Relaxed crystal structures

ScV6Ge6 (P6/mmm), relaxed in r2SCAN:
{"group": "P6/mmm", "cell": {"a": 5.167, "c": 8.423}, "sites": [["Sc", "1a", 0, 0, 0], ["V", "6i", 0.5, 0, 0.2501], ["Ge", "2c", "1/3", "2/3", 0], ["Ge", "2d", "1/3", "2/3", 0.5], ["Ge", "2e", 0, 0, 0.3271]]}

Sc4V23FeGe24 (C2), relaxed in r2SCAN:
{"group": "C2", "cell": {"a": 10.32, "b": 16.907, "c": 10.328, "beta": 119.93}, "sites": [["Sc", "4c", 0.2498, 0, 0.2498], ["Sc", "4c", 0.2498, 0.0175, 0.7497], ["V", "2a", 0, 0.1329, 0], ["V", "2a", 0, 0.384, 0], ["V", "2a", 0, 0.634, 0], ["V", "2a", 0, 0.8829, 0], ["V", "2b", 0, 0.3822, 0.5], ["V", "2b", 0, 0.633, 0.5], ["V", "2b", 0, 0.8854, 0.5], ["V", "4c", 0.0002, 0.6337, 0.2504], ["V", "4c", 0.0005, 0.8835, 0.7495], ["V", "4c", 0.0013, 0.1336, 0.2488], ["V", "4c", 0.0006, 0.3839, 0.2495], ["V", "4c", 0.2492, 0.6337, 0.5018], ["V", "4c", 0.2495, 0.8839, 0.5004], ["V", "4c", 0.2495, 0.1337, 0.9998], ["V", "4c", 0.2496, 0.3835, 0.0007], ["Fe", "2b", 0, 0.135, 0.5], ["Ge", "4c", 0.0825, 0.2586, 0.9176], ["Ge", "4c", 0.0821, 0.7588, 0.4175], ["Ge", "4c", 0.0834, 0.008, 0.9164], ["Ge", "4c", 0.0831, 0.0098, 0.4161], ["Ge", "4c", 0.0832, 0.5081, 0.4167], ["Ge", "4c", 0.0831, 0.5091, 0.9168], ["Ge", "4c", 0.0836, 0.7585, 0.9158], ["Ge", "4c", 0.0851, 0.2579, 0.4139], ["Ge", "4c", 0.2494, 0.3376, 0.7496], ["Ge", "4c", 0.2491, 0.68, 0.249], ["Ge", "4c", 0.2498, 0.3573, 0.2501], ["Ge", "4c", 0.2497, 0.6601, 0.7505]]}

Sc4V23FeGe24 (C2), relaxed in PBEsol:
{"group": "C2", "cell": {"a": 10.251, "b": 16.698, "c": 10.251, "beta": 119.93}, "sites": [["Sc", "4c", 0.2498, 0, 0.2499], ["Sc", "4c", 0.2497, 0.4967, 0.2502], ["V", "2a", 0, 0.1227, 0], ["V", "2a", 0, 0.3729, 0], ["V", "2a", 0, 0.6229, 0], ["V", "2a", 0, 0.8729, 0], ["V", "2b", 0, 0.123, 0.5], ["V", "2b", 0, 0.374, 0.5], ["V", "2b", 0, 0.8726, 0.5], ["V", "4c", 0.0002, 0.3734, 0.7496], ["V", "4c", 0, 0.8731, 0.2501], ["V", "4c", 0.0008, 0.123, 0.2503], ["V", "4c", 0.0012, 0.6229, 0.2498], ["V", "4c", 0.2497, 0.123, 0.5012], ["V", "4c", 0.2497, 0.3734, 0.4999], ["V", "4c", 0.2498, 0.623, 0.9992], ["V", "4c", 0.2499, 0.8731, 0.0003], ["Fe", "2b", 0, 0.623, 0.5], ["Ge", "4c", 0.083, 0.2482, 0.4166], ["Ge", "4c", 0.083, 0.2479, 0.9165], ["Ge", "4c", 0.0833, 0.498, 0.9165], ["Ge", "4c", 0.0826, 0.4992, 0.4178], ["Ge", "4c", 0.0828, 0.7466, 0.4178], ["Ge", "4c", 0.0834, 0.748, 0.9168], ["Ge", "4c", 0.0834, 0.998, 0.4168], ["Ge", "4c", 0.0832, 0.998, 0.9166], ["Ge", "4c", 0.2489, 0.666, 0.7488], ["Ge", "4c", 0.2499, 0.1619, 0.7501], ["Ge", "4c", 0.2498, 0.8307, 0.7497], ["Ge", "4c", 0.2498, 0.8344, 0.2502]]}

Sc4V23GaGe24 (C2), relaxed in r2SCAN:
{"group": "C2", "cell": {"a": 10.331, "b": 16.979, "c": 10.331, "beta": 119.86}, "sites": [["Sc", "4c", 0.2487, 0, 0.2493], ["Sc", "4c", 0.25, 0.4827, 0.2486], ["V", "2a", 0, 0.1165, 0], ["V", "2a", 0, 0.3656, 0], ["V", "2a", 0, 0.6154, 0], ["V", "2a", 0, 0.8669, 0], ["V", "2b", 0, 0.1156, 0.5], ["V", "2b", 0, 0.3693, 0.5], ["V", "2b", 0, 0.8633, 0.5], ["V", "4c", 0.0003, 0.1163, 0.2504], ["V", "4c", 0.0003, 0.8677, 0.2483], ["V", "4c", 0.0007, 0.3653, 0.7506], ["V", "4c", 0.0024, 0.6164, 0.2502], ["V", "4c", 0.2494, 0.3667, 0.5001], ["V", "4c", 0.2497, 0.6163, 0.4975], ["V", "4c", 0.2495, 0.6163, 0.9995], ["V", "4c", 0.2496, 0.8664, 0.0006], ["Ga", "2b", 0, 0.6162, 0.5], ["Ge", "4c", 0.0812, 0.2416, 0.4181], ["Ge", "4c", 0.0825, 0.7416, 0.918], ["Ge", "4c", 0.0824, 0.9907, 0.4171], ["Ge", "4c", 0.0843, 0.241, 0.9165], ["Ge", "4c", 0.0838, 0.4907, 0.9165], ["Ge", "4c", 0.0836, 0.9921, 0.9176], ["Ge", "4c", 0.0866, 0.4894, 0.4117], ["Ge", "4c", 0.0895, 0.744, 0.4095], ["Ge", "4c", 0.241, 0.1647, 0.2411], ["Ge", "4c", 0.2494, 0.1422, 0.7507], ["Ge", "4c", 0.2491, 0.8209, 0.7499], ["Ge", "4c", 0.2496, 0.3409, 0.7498]]}

Sc4V23NiGe24 (C2), relaxed in r2SCAN:
{"group": "C2", "cell": {"a": 10.326, "b": 16.897, "c": 10.327, "beta": 119.95}, "sites": [["Sc", "4c", 0.2495, 0, 0.2497], ["Sc", "4c", 0.2498, 0.0182, 0.7494], ["V", "2a", 0, 0.1332, 0], ["V", "2a", 0, 0.384, 0], ["V", "2a", 0, 0.634, 0], ["V", "2a", 0, 0.8832, 0], ["V", "2b", 0, 0.3818, 0.5], ["V", "2b", 0, 0.6335, 0.5], ["V", "2b", 0, 0.8865, 0.5], ["V", "4c", 0.0005, 0.3843, 0.2497], ["V", "4c", 0.0008, 0.634, 0.2504], ["V", "4c", 0.0006, 0.8839, 0.7493], ["V", "4c", 0.0029, 0.1339, 0.2479], ["V", "4c", 0.2479, 0.6339, 0.5029], ["V", "4c", 0.2493, 0.8845, 0.5001], ["V", "4c", 0.2495, 0.1339, 0.999], ["V", "4c", 0.2497, 0.3837, 0.001], ["Ni", "2b", 0, 0.1365, 0.5], ["Ge", "4c", 0.0823, 0.259, 0.9171], ["Ge", "4c", 0.0827, 0.0108, 0.417], ["Ge", "4c", 0.0831, 0.5083, 0.4168], ["Ge", "4c", 0.0831, 0.5093, 0.9169], ["Ge", "4c", 0.0827, 0.7593, 0.4177], ["Ge", "4c", 0.0831, 0.7586, 0.916], ["Ge", "4c", 0.0836, 0.0082, 0.9163], ["Ge", "4c", 0.0848, 0.2574, 0.4158], ["Ge", "4c", 0.2493, 0.3375, 0.7494], ["Ge", "4c", 0.2494, 0.3577, 0.2502], ["Ge", "4c", 0.2488, 0.6603, 0.7514], ["Ge", "4c", 0.2499, 0.1804, 0.7498]]}

Sc4V23CuGe24 (C2), relaxed in r2SCAN:
{"group": "C2", "cell": {"a": 10.335, "b": 16.921, "c": 10.336, "beta": 119.94}, "sites": [["Sc", "4c", 0.2497, 0, 0.2492], ["Sc", "4c", 0.2498, 0.5186, 0.2503], ["V", "2a", 0, 0.1334, 0], ["V", "2a", 0, 0.3843, 0], ["V", "2a", 0, 0.6344, 0], ["V", "2a", 0, 0.8833, 0], ["V", "2b", 0, 0.3815, 0.5], ["V", "2b", 0, 0.6337, 0.5], ["V", "2b", 0, 0.8871, 0.5], ["V", "4c", 0.0004, 0.3848, 0.2492], ["V", "4c", 0.0003, 0.6342, 0.2502], ["V", "4c", 0.0006, 0.8839, 0.7496], ["V", "4c", 0.0029, 0.1342, 0.2474], ["V", "4c", 0.2473, 0.6342, 0.5028], ["V", "4c", 0.2492, 0.8848, 0.5001], ["V", "4c", 0.2496, 0.1342, 0.9995], ["V", "4c", 0.2496, 0.384, 0.0009], ["Cu", "2b", 0, 0.1354, 0.5], ["Ge", "4c", 0.0825, 0.2593, 0.9174], ["Ge", "4c", 0.0822, 0.7596, 0.4177], ["Ge", "4c", 0.0826, 0.5085, 0.4169], ["Ge", "4c", 0.0832, 0.5096, 0.9172], ["Ge", "4c", 0.0835, 0.7589, 0.9161], ["Ge", "4c", 0.0836, 0.0084, 0.9165], ["Ge", "4c", 0.0841, 0.0101, 0.4152], ["Ge", "4c", 0.0867, 0.2589, 0.4135], ["Ge", "4c", 0.2467, 0.6809, 0.2466], ["Ge", "4c", 0.2492, 0.3377, 0.7495], ["Ge", "4c", 0.2489, 0.66, 0.7513], ["Ge", "4c", 0.2497, 0.3587, 0.2503]]}

Sc4V23PtGe24 (C2), relaxed in r2SCAN:
{"group": "C2", "cell": {"a": 10.37, "b": 16.947, "c": 10.346, "beta": 119.9}, "sites": [["Sc", "4c", 0.0002, 0, 0.7504], ["Sc", "4c", 0.0007, 0.4795, 0.2517], ["V", "2a", 0, 0.1161, 0], ["V", "2a", 0, 0.365, 0], ["V", "2a", 0, 0.6146, 0], ["V", "2a", 0, 0.8664, 0], ["V", "2b", 0, 0.1166, 0.5], ["V", "2b", 0, 0.6117, 0.5], ["V", "2b", 0, 0.8663, 0.5], ["V", "4c", 0.2394, 0.866, 0.4954], ["V", "4c", 0.2397, 0.8661, 0.244], ["V", "4c", 0.2483, 0.6142, 0.2484], ["V", "4c", 0.249, 0.3649, 0.2501], ["V", "4c", 0.249, 0.365, 0.9985], ["V", "4c", 0.2487, 0.6144, 0.4997], ["V", "4c", 0.2486, 0.6152, 0.9992], ["V", "4c", 0.2489, 0.6155, 0.7499], ["Pt", "2b", 0, 0.3511, 0.5], ["Ge", "4c", 0.0003, 0.1618, 0.749], ["Ge", "4c", 0.0001, 0.316, 0.2474], ["Ge", "4c", 0.0003, 0.6396, 0.7507], ["Ge", "4c", 0.0057, 0.8403, 0.753], ["Ge", "4c", 0.1645, 0.74, 0.0812], ["Ge", "4c", 0.1637, 0.7397, 0.5829], ["Ge", "4c", 0.1658, 0.4895, 0.0826], ["Ge", "4c", 0.1665, 0.9912, 0.5842], ["Ge", "4c", 0.167, 0.2403, 0.0834], ["Ge", "4c", 0.167, 0.9914, 0.0828], ["Ge", "4c", 0.171, 0.4896, 0.5862], ["Ge", "4c", 0.1923, 0.2401, 0.5962]]}

Sc4V23PdGe24 (C2), relaxed in r2SCAN:
{"group": "C2", "cell": {"a": 10.369, "b": 16.935, "c": 10.351, "beta": 119.94}, "sites": [["Sc", "4c", 0.0006, 0, 0.2511], ["Sc", "4c", 0.0005, 0.5204, 0.7507], ["V", "2a", 0, 0.1349, 0], ["V", "2a", 0, 0.3865, 0], ["V", "2a", 0, 0.6364, 0], ["V", "2a", 0, 0.8854, 0], ["V", "2b", 0, 0.132, 0.5], ["V", "2b", 0, 0.3861, 0.5], ["V", "2b", 0, 0.6374, 0.5], ["V", "4c", 0.2393, 0.3858, 0.2436], ["V", "4c", 0.2392, 0.3858, 0.4956], ["V", "4c", 0.2488, 0.1346, 0.249], ["V", "4c", 0.249, 0.1347, 0.4998], ["V", "4c", 0.2487, 0.1357, 0.7496], ["V", "4c", 0.2486, 0.1356, 0.9991], ["V", "4c", 0.2494, 0.8853, 0.2501], ["V", "4c", 0.2493, 0.8854, 0.9991], ["Pd", "2b", 0, 0.8769, 0.5], ["Ge", "4c", 0.0003, 0.16, 0.2497], ["Ge", "4c", 0.0002, 0.6824, 0.7489], ["Ge", "4c", 0.0001, 0.8374, 0.2464], ["Ge", "4c", 0.0055, 0.3604, 0.7529], ["Ge", "4c", 0.1645, 0.2601, 0.0816], ["Ge", "4c", 0.164, 0.2597, 0.5828], ["Ge", "4c", 0.166, 0.0099, 0.0827], ["Ge", "4c", 0.1659, 0.5115, 0.5837], ["Ge", "4c", 0.167, 0.5116, 0.0829], ["Ge", "4c", 0.1667, 0.7606, 0.0835], ["Ge", "4c", 0.1712, 0.0095, 0.5861], ["Ge", "4c", 0.1857, 0.7605, 0.5928]]}

Sc4ZrV23Ge24 (C2), relaxed in r2SCAN:
{"group": "C2", "cell": {"a": 10.403, "b": 16.995, "c": 10.383, "beta": 119.92}, "sites": [["Sc", "4c", 0.0005, 0, 0.7482], ["Sc", "4c", 0.002, 0.5199, 0.2515], ["Zr", "2a", 0, 0.8813, 0], ["V", "2a", 0, 0.132, 0], ["V", "2a", 0, 0.386, 0], ["V", "2a", 0, 0.6396, 0], ["V", "2b", 0, 0.1331, 0.5], ["V", "2b", 0, 0.3858, 0.5], ["V", "2b", 0, 0.6362, 0.5], ["V", "2b", 0, 0.8839, 0.5], ["V", "4c", 0.2403, 0.3846, 0.7418], ["V", "4c", 0.2401, 0.3846, 0.9984], ["V", "4c", 0.2475, 0.1339, 0.7479], ["V", "4c", 0.2485, 0.1344, 0.9995], ["V", "4c", 0.2481, 0.385, 0.2501], ["V", "4c", 0.2482, 0.3849, 0.4981], ["V", "4c", 0.2489, 0.135, 0.4996], ["V", "4c", 0.2498, 0.1355, 0.2503], ["Ge", "4c", 0, 0.8383, 0.2588], ["Ge", "4c", 0.0007, 0.1578, 0.25], ["Ge", "4c", 0.0006, 0.681, 0.2501], ["Ge", "4c", 0.0034, 0.3606, 0.2517], ["Ge", "4c", 0.1623, 0.2588, 0.0825], ["Ge", "4c", 0.1629, 0.2588, 0.5801], ["Ge", "4c", 0.1638, 0.5115, 0.0828], ["Ge", "4c", 0.1665, 0.0089, 0.5827], ["Ge", "4c", 0.1658, 0.5112, 0.582], ["Ge", "4c", 0.1688, 0.7598, 0.5843], ["Ge", "4c", 0.1769, 0.0105, 0.0893], ["Ge", "4c", 0.1896, 0.757, 0.0954]]}

Sc4V23HgGe24 (C2), relaxed in r2SCAN:
{"group": "C2", "cell": {"a": 10.401, "b": 16.991, "c": 10.389, "beta": 119.93}, "sites": [["Sc", "4c", 0.0011, 0, 0.2498], ["Sc", "4c", 0.0012, 0.5205, 0.751], ["V", "2a", 0, 0.1338, 0], ["V", "2a", 0, 0.3871, 0], ["V", "2a", 0, 0.6367, 0], ["V", "2a", 0, 0.8853, 0], ["V", "2b", 0, 0.1304, 0.5], ["V", "2b", 0, 0.3872, 0.5], ["V", "2b", 0, 0.6382, 0.5], ["V", "4c", 0.2385, 0.3861, 0.2428], ["V", "4c", 0.2381, 0.386, 0.4952], ["V", "4c", 0.2467, 0.1339, 0.2465], ["V", "4c", 0.2483, 0.1343, 0.5004], ["V", "4c", 0.2489, 0.1352, 0.9996], ["V", "4c", 0.2498, 0.1359, 0.7506], ["V", "4c", 0.2495, 0.8854, 0.2498], ["V", "4c", 0.2495, 0.8854, 0.9992], ["Hg", "2b", 0, 0.8662, 0.5], ["Ge", "4c", 0.0001, 0.8358, 0.2369], ["Ge", "4c", 0.0008, 0.6819, 0.749], ["Ge", "4c", 0.002, 0.1584, 0.7511], ["Ge", "4c", 0.0066, 0.3616, 0.7535], ["Ge", "4c", 0.1612, 0.2597, 0.5849], ["Ge", "4c", 0.1627, 0.2599, 0.0772], ["Ge", "4c", 0.1659, 0.0094, 0.0821], ["Ge", "4c", 0.166, 0.5116, 0.5841], ["Ge", "4c", 0.1667, 0.5117, 0.0825], ["Ge", "4c", 0.1672, 0.7606, 0.0833], ["Ge", "4c", 0.1758, 0.0107, 0.5896], ["Ge", "4c", 0.2222, 0.7575, 0.6116]]}

Sc4V23Ge24Sb (C2), relaxed in r2SCAN:
{"group": "C2", "cell": {"a": 10.366, "b": 17.047, "c": 10.369, "beta": 119.91}, "sites": [["Sc", "4c", 0.2477, 0, 0.2486], ["Sc", "4c", 0.2497, 0.9808, 0.7518], ["V", "2a", 0, 0.115, 0], ["V", "2a", 0, 0.364, 0], ["V", "2a", 0, 0.6139, 0], ["V", "2a", 0, 0.8671, 0], ["V", "2b", 0, 0.1142, 0.5], ["V", "2b", 0, 0.3694, 0.5], ["V", "2b", 0, 0.8614, 0.5], ["V", "4c", 0.0004, 0.8675, 0.7529], ["V", "4c", 0.0013, 0.1151, 0.2509], ["V", "4c", 0.0006, 0.364, 0.7511], ["V", "4c", 0.0034, 0.6149, 0.2471], ["V", "4c", 0.247, 0.1148, 0.5036], ["V", "4c", 0.2489, 0.3661, 0.4996], ["V", "4c", 0.249, 0.6152, 0.9985], ["V", "4c", 0.2494, 0.8655, 0.0004], ["Ge", "4c", 0.0775, 0.2411, 0.4165], ["Ge", "4c", 0.0814, 0.989, 0.417], ["Ge", "4c", 0.0842, 0.489, 0.9174], ["Ge", "4c", 0.0842, 0.7411, 0.9221], ["Ge", "4c", 0.0842, 0.9914, 0.9179], ["Ge", "4c", 0.0849, 0.2399, 0.9164], ["Ge", "4c", 0.0881, 0.4871, 0.4083], ["Ge", "4c", 0.1037, 0.7455, 0.3941], ["Ge", "4c", 0.2317, 0.1673, 0.2318], ["Ge", "4c", 0.2477, 0.1394, 0.7524], ["Ge", "4c", 0.2483, 0.8202, 0.7492], ["Ge", "4c", 0.2491, 0.3421, 0.7503], ["Sb", "2b", 0, 0.6273, 0.5]]}

Sc4V23NiGe24 (C2), relaxed in PBEsol:
{"group": "C2", "cell": {"a": 10.254, "b": 16.71, "c": 10.254, "beta": 119.93}, "sites": [["Sc", "4c", 0.2493, 0, 0.2495], ["Sc", "4c", 0.2497, 0.4938, 0.2499], ["V", "2a", 0, 0.1211, 0], ["V", "2a", 0, 0.3712, 0], ["V", "2a", 0, 0.6212, 0], ["V", "2a", 0, 0.8713, 0], ["V", "2b", 0, 0.1214, 0.5], ["V", "2b", 0, 0.3735, 0.5], ["V", "2b", 0, 0.87, 0.5], ["V", "4c", 0, 0.3718, 0.7493], ["V", "4c", 0.0001, 0.8718, 0.25], ["V", "4c", 0.0012, 0.1214, 0.2503], ["V", "4c", 0.0025, 0.6215, 0.248], ["V", "4c", 0.2478, 0.1215, 0.5024], ["V", "4c", 0.2495, 0.3721, 0.4996], ["V", "4c", 0.2498, 0.6214, 0.9987], ["V", "4c", 0.2497, 0.8714, 0.0005], ["Ni", "2b", 0, 0.6215, 0.5], ["Ge", "4c", 0.0827, 0.2463, 0.9166], ["Ge", "4c", 0.0826, 0.247, 0.4169], ["Ge", "4c", 0.0834, 0.4963, 0.9165], ["Ge", "4c", 0.083, 0.4984, 0.4173], ["Ge", "4c", 0.0834, 0.7446, 0.4175], ["Ge", "4c", 0.0833, 0.7466, 0.9171], ["Ge", "4c", 0.0831, 0.9962, 0.4169], ["Ge", "4c", 0.0832, 0.9965, 0.9168], ["Ge", "4c", 0.2492, 0.1581, 0.7508], ["Ge", "4c", 0.2494, 0.6654, 0.7493], ["Ge", "4c", 0.2495, 0.8282, 0.7496], ["Ge", "4c", 0.2497, 0.8356, 0.2505]]}
